Relaxed structures: Fd-3m TiW(111) [bcc (111)] on Im-3m W(111)

1 cell of TiW(111) on 1 of W(111), with [01-1] along [10-1]; the film is strained by −0.4% and −0.4% in the plane and +0.4% along its normal. The learned potential PET-MAD placed the film on the substrate, for up to three pairs of terminations. DFT then relaxed up to 6 Å on each side of the interface, with the rest of the substrate held and the rest of the film rigid, and the same atoms of each slab alone.

The interface (8 Ti and 21 W atoms), relaxed in r2SCAN+rVV10:
29
Lattice="4.4673 0 0 -2.2336 3.8688 0 0 0 38.4" pbc="T T F"
W -2.229 3.865 6.61
W 2.24 1.286 7.34
W 0.004 2.573 8.127
W -2.23 3.867 9.097
W 2.237 1.288 10.013
W 0.002 2.579 10.923
W 0 0 11.846
W 2.237 1.288 12.774
W 0.007 2.576 13.671
W -2.226 3.865 14.589
W 2.248 1.282 15.485
W 0.015 2.572 16.402
W -2.214 3.859 17.3
W 2.253 1.281 18.221
W 0.026 2.567 19.145
Ti -2.2 3.852 20.036
Ti 2.256 1.28 20.947
W 0.01 2.579 21.859
W 0.007 0.003 22.775
Ti 2.225 1.304 23.696
Ti -0.009 2.594 24.615
W 4.458 0.015 25.535
W 2.225 1.304 26.454
Ti -0.009 2.594 27.354
Ti 4.458 0.012 28.269
W 2.225 1.302 29.212
W -0.007 2.597 30.173
Ti -0.006 0.013 30.931
Ti 2.226 1.297 31.797

The strained slab of Fd-3m TiW(111) [bcc (111)] alone (8 Ti and 8 W atoms), relaxed in r2SCAN+rVV10:
16
Lattice="4.4673 0 0 -2.2336 3.8688 0 0 0 26.88" pbc="T T F"
W 2.241 1.317 6.808
W 0.021 2.598 7.518
Ti 0.032 0.013 8.205
Ti 2.256 1.308 9.277
W 0.014 2.603 10.172
W 0.017 0.023 11.055
Ti 2.243 1.317 11.987
Ti 0.01 2.606 12.906
W 0.01 0.027 13.826
W 2.243 1.317 14.745
Ti 0.01 2.606 15.645
Ti 0.01 0.025 16.56
W 2.244 1.315 17.503
W 0.012 2.609 18.465
Ti 0.013 0.026 19.222
Ti 2.245 1.309 20.089

The interface (8 Ti and 21 W atoms), relaxed in r2SCAN+rVV10:
29
Lattice="4.4673 0 0 -2.2336 3.8688 0 0 0 38.4" pbc="T T F"
W -2.229 3.865 6.557
W 2.24 1.286 7.287
W 0.004 2.573 8.074
W -2.23 3.867 9.044
W 2.237 1.288 9.96
W 0.002 2.579 10.87
W 0 0 11.793
W 2.239 1.287 12.722
W 0.01 2.573 13.607
W -2.223 3.863 14.534
W 2.254 1.278 15.409
W 0.016 2.57 16.375
W -2.211 3.856 17.241
Ti 2.258 1.276 18.158
W 0.018 2.569 19.099
W -2.212 3.856 19.966
Ti 2.255 1.278 20.92
Ti -0.001 2.58 21.817
W 4.461 0.005 22.726
W 2.232 1.292 23.652
Ti -0.002 2.582 24.571
Ti 4.465 0.003 25.49
W 2.232 1.292 26.409
W -0.002 2.581 27.32
Ti -0.002 0.002 28.218
Ti 2.232 1.292 29.165
W 0.004 2.582 30.144
W 0.007 0.003 30.843
Ti 2.236 1.294 31.846

The strained slab of Fd-3m TiW(111) [bcc (111)] alone (8 Ti and 8 W atoms), relaxed in r2SCAN+rVV10:
16
Lattice="4.4673 0 0 -2.2336 3.8688 0 0 0 26.88" pbc="T T F"
Ti 2.223 1.3 6.625
W -0.019 2.593 7.634
W -0.001 0.003 8.324
Ti 2.237 1.29 9.286
Ti -0.014 2.589 10.228
W 4.459 0.007 11.14
W 2.232 1.293 12.061
Ti -0.002 2.583 12.98
Ti -0.002 0.004 13.9
W 2.232 1.293 14.819
W -0.002 2.582 15.73
Ti -0.002 0.003 16.628
Ti 2.232 1.293 17.574
W 0.004 2.583 18.554
W 0.007 0.004 19.253
Ti 2.236 1.295 20.256

The interface (8 Ti and 21 W atoms), relaxed in r2SCAN+rVV10:
29
Lattice="4.4673 0 0 -2.2336 3.8688 0 0 0 38.4" pbc="T T F"
W -2.229 3.865 6.677
W 2.24 1.286 7.407
W 0.004 2.573 8.194
W -2.23 3.867 9.164
W 2.237 1.288 10.08
W 0.002 2.579 10.99
W 0 0 11.913
W 2.238 1.287 12.838
W 0.011 2.573 13.728
W -2.222 3.862 14.636
W 2.252 1.279 15.527
W 0.02 2.568 16.456
W -2.208 3.854 17.382
Ti 2.266 1.271 18.272
Ti 0.028 2.564 19.184
W -2.224 3.864 20.09
W 2.238 1.289 21.015
Ti -0.007 2.585 21.943
Ti 4.43 0.024 22.834
W 2.2 1.312 23.761
W -0.034 2.601 24.68
Ti 4.433 0.022 25.599
Ti 2.2 1.312 26.518
W -0.034 2.6 27.427
W 4.435 0.02 28.336
Ti 2.201 1.311 29.234
Ti -0.03 2.601 30.31
W 4.439 0.023 31.003
W 2.205 1.309 31.716

The strained slab of Fd-3m TiW(111) [bcc (111)] alone (8 Ti and 8 W atoms), relaxed in r2SCAN+rVV10:
16
Lattice="4.4673 0 0 -2.2336 3.8688 0 0 0 26.88" pbc="T T F"
Ti 2.201 1.314 6.755
Ti 0.034 2.565 7.694
W -2.187 3.847 8.438
W 2.266 1.276 9.361
Ti 0.047 2.558 10.326
Ti -2.204 3.858 11.197
W 2.245 1.289 12.134
W 0.011 2.579 13.053
Ti 0.011 0 13.972
Ti 2.245 1.289 14.891
W 0.011 2.578 15.8
W -2.221 3.867 16.709
Ti 2.246 1.289 17.607
Ti 0.015 2.579 18.683
W 0.017 0 19.376
W 2.25 1.287 20.089
